Relaxed surfaces of TeHRb3 (Pm-3m)

Miller indices refer to the conventional cell with roughly a = 5.6 Å. A slab's termination, or an adsorbate's site, needn't be the most stable one. Unless it was free, the lattice is the bulk crystal's, which may come from another functional.

A (110) slab (4 H, 12 Rb and 4 Te atoms), relaxed in r2SCAN+rVV10:
20
Lattice="5.5435 0 0 0 7.8397 0 0 0 31.5795" pbc="T T F"
Rb 2.772 2.783 8.273
H 2.772 0.193 9.544
Rb 0 7.608 9.927
Te 0 3.758 10.165
Rb 2.772 5.753 11.696
Rb 2.772 1.755 11.991
H 2.772 3.863 13.806
Te 0 7.717 13.813
Rb 0 3.831 13.884
Rb 2.772 5.867 15.712
Rb 2.772 1.947 15.867
Rb 0 7.75 17.695
Te 0 3.798 17.767
H 2.772 7.783 17.773
Rb 2.772 5.674 19.589
Rb 2.772 1.833 19.884
Te 0 7.677 21.415
Rb 0 3.688 21.652
H 2.772 4.113 22.036
Rb 2.772 6.703 23.307

A (100) slab (6 H, 18 Rb and 6 Te atoms), relaxed in r2SCAN+rVV10:
30
Lattice="5.5435 0 0 0 11.087 0 0 0 32.5306" pbc="T T F"
H 2.772 2.918 7.761
Rb 0 2.232 8.168
Rb 2.772 5.551 8.372
Te 0 5.466 10.621
Rb 2.772 8.789 10.555
Rb 2.772 2.498 10.715
Te 0 0.044 11.023
Rb 2.772 5.568 13.327
H 2.772 8.354 13.346
Rb 0 8.276 13.43
H 2.772 2.803 13.513
Rb 0 2.823 13.553
Rb 2.772 0.035 13.706
Te 0 5.584 16.17
Rb 2.772 8.349 16.218
Rb 2.772 2.805 16.313
Te 0 0.041 16.361
Rb 2.772 5.579 18.825
H 2.772 8.347 19.017
Rb 0 8.366 18.977
Rb 0 2.733 19.1
Rb 2.772 0.024 19.204
H 2.772 2.811 19.185
Te 0 5.587 21.507
Rb 2.772 8.042 21.816
Te 0 11.01 21.909
Rb 2.772 3.245 21.976
Rb 2.772 0.008 24.158
Rb 0 7.776 24.362
H 2.772 8.461 24.769

A (211) slab (6 H, 18 Rb and 6 Te atoms), relaxed in r2SCAN+rVV10:
30
Lattice="7.8397 0 0 0 9.6017 0 0 0 29.4788" pbc="T T F"
Rb 1.579 0.374 8.1
H 0.098 8.058 8.993
Rb 4.366 2.766 9.179
Te 0.085 3.28 9.381
Rb 5.987 6.502 10.036
Rb 1.798 6.351 10.346
H 4.013 4.763 11.113
Rb 7.583 0.044 11.311
Te 3.779 9.492 11.314
Rb 2.052 3.117 12.481
Rb 5.976 3.377 12.606
Rb 3.95 6.416 13.511
Te 7.817 6.434 13.644
H 7.816 1.625 13.656
Rb 1.877 9.536 14.707
Rb 5.797 0.066 14.772
Te 3.897 3.168 15.835
H 3.896 7.976 15.823
Rb 0.03 3.186 15.968
Rb 2.056 6.225 16.873
Rb 5.972 6.484 16.997
Te 7.698 0.11 18.165
Rb 3.663 9.558 18.168
H 0.093 4.839 18.366
Rb 5.718 3.251 19.133
Rb 2.067 3.1 19.443
Te 4.005 6.321 20.098
Rb 0.447 6.836 20.3
H 4.017 1.544 20.486
Rb 5.499 9.228 21.379

A (221) slab (12 H, 36 Rb and 12 Te atoms), relaxed in r2SCAN+rVV10 with the first 26 atoms held:
60
Lattice="12.3957 0 0 -4.9583 14.8748 0 0 0 26.987" pbc="T T F"
Rb 6.198 0 11.646
H -1.24 3.719 11.646
Rb 4.958 3.719 11.646
Rb 3.719 7.437 11.646
H -3.719 11.156 11.646
Rb 2.479 11.156 11.646
Te 2.479 0.826 12.57
Rb 1.24 4.545 12.57
Te 0 8.264 12.57
Rb -1.24 11.983 12.57
Rb 11.156 1.653 13.494
H 3.719 5.371 13.494
Rb 9.917 5.371 13.494
Rb 8.677 9.09 13.494
H 1.24 12.809 13.494
Rb 7.437 12.809 13.494
Te 7.437 2.479 14.417
Rb 6.198 6.198 14.417
Te 4.958 9.917 14.417
Rb 3.719 13.635 14.417
Rb 3.719 3.306 15.341
Rb 2.479 7.024 15.341
H 8.677 7.024 15.341
Rb 1.24 10.743 15.341
Rb 0 14.462 15.341
H 6.198 14.462 15.341
H 1.435 0.412 7.896
Rb 5.698 5.089 8.192
Rb 3.37 12.601 8.179
Rb 4.047 0.832 8.305
Rb 1.527 8.727 8.677
Te 2.316 5.182 9.143
Te -0.04 12.172 9.125
H 6.185 2.428 9.418
H 3.789 9.941 9.434
Rb 0.35 2.087 9.677
Rb -3.679 13.397 9.78
Rb -2.329 9.488 9.939
Rb -1.148 5.887 9.967
Rb 8.614 2.718 10.822
Te 7.621 6.681 10.78
Rb 6.102 10.273 10.857
Te 5.034 14.052 10.922
Rb 1.366 0.458 16.137
Te -0.049 4.096 16.084
Rb -1.1 7.707 16.166
Te -2.682 11.508 16.19
Rb 7.3 8.707 17.024
Rb 6.081 12.301 17.038
Rb 9.785 1.36 17.202
Rb 8.382 4.758 17.325
H 0.908 8.99 17.546
H 3.524 1.527 17.571
Te 4.966 6.066 17.843
Te 2.633 13.061 17.864
Rb 3.462 9.361 18.296
Rb 6.171 1.542 18.697
Rb 2.273 3.978 18.793
Rb -0.306 11.34 18.811
H 8.517 2.762 19.093

A (221) slab (12 H, 36 Rb and 12 Te atoms), relaxed in r2SCAN+rVV10 with the first 24 atoms held:
60
Lattice="7.8397 0 0 0 23.5192 0 0 0 26.987" pbc="T T F"
Rb 0 9.146 11.646
Te 3.92 9.146 11.646
Te 0 20.906 11.646
Rb 3.92 20.906 11.646
H 3.92 0 12.57
Rb 1.96 5.88 12.57
Rb 5.88 5.88 12.57
H 0 11.76 12.57
Rb 1.96 17.639 12.57
Rb 5.88 17.639 12.57
Te 0 2.613 13.494
Rb 3.92 2.613 13.494
Rb 0 14.373 13.494
Te 3.92 14.373 13.494
H 3.92 5.226 14.417
Rb 1.96 11.106 14.417
Rb 5.88 11.106 14.417
H 0 16.986 14.417
Rb 1.96 22.866 14.417
Rb 5.88 22.866 14.417
Te 0 7.84 15.341
Rb 3.92 7.84 15.341
Rb 0 19.599 15.341
Te 3.92 19.599 15.341
Rb 0 22.66 7.303
Te 3.92 21.832 8.076
H 0 1.289 8.783
H 3.92 12.945 8.818
Rb 2.212 7.176 8.971
Rb 5.628 7.176 8.971
Rb 1.824 19.081 8.998
Rb 6.016 19.081 8.998
Rb 3.92 15.633 9.313
Rb 0 3.667 9.904
Te 3.92 4.265 9.942
Te 0 15.844 9.953
H 0 6.693 10.332
Rb 2.046 0.508 10.433
Rb 5.793 0.508 10.433
H 3.92 18.208 10.531
Rb 2.016 12.75 10.678
Rb 5.824 12.75 10.678
Rb 1.904 4.237 16.309
Rb 5.936 4.237 16.309
H 0 22.297 16.456
Rb 1.874 16.479 16.554
Rb 5.966 16.479 16.554
H 3.92 10.293 16.655
Te 3.92 1.142 17.034
Te 0 12.721 17.045
Rb 3.92 13.319 17.083
Rb 0 1.353 17.674
Rb 1.708 9.81 18.016
Rb 6.132 9.81 18.016
Rb 2.096 21.424 17.989
Rb 5.744 21.424 17.989
H 0 4.041 18.169
H 3.92 15.697 18.204
Te 0 18.673 18.911
Rb 3.92 17.846 19.684

A (110) slab (6 H, 18 Rb and 6 Te atoms), relaxed in r2SCAN+rVV10 with the first 8 atoms held:
30
Lattice="5.5435 0 0 0 7.8397 0 0 0 39.4192" pbc="T T F"
Rb 0 0 17.75
H 2.772 0 17.75
Te 0 3.92 17.75
Rb 2.772 1.96 19.71
Rb 2.772 5.88 19.71
Te 0 0 21.67
Rb 0 3.92 21.67
H 2.772 3.92 21.67
Rb 2.772 2.891 8.268
H 2.772 0.298 9.524
Rb 0 7.703 9.923
Te 0 3.867 10.163
Rb 2.772 5.857 11.71
Rb 2.772 1.853 11.97
H 2.772 3.948 13.792
Te 0 7.818 13.825
Rb 0 3.936 13.881
Rb 2.772 5.91 15.746
Rb 2.772 1.996 15.81
Rb 2.772 5.915 23.609
Rb 2.772 1.99 23.673
Rb 0 0.016 25.538
H 2.772 0.028 25.627
Te 0 3.898 25.595
Rb 2.772 5.773 27.449
Rb 2.772 1.937 27.71
Te 0 7.787 29.256
Rb 0 3.783 29.497
H 2.772 4.218 29.895
Rb 2.772 6.811 31.151
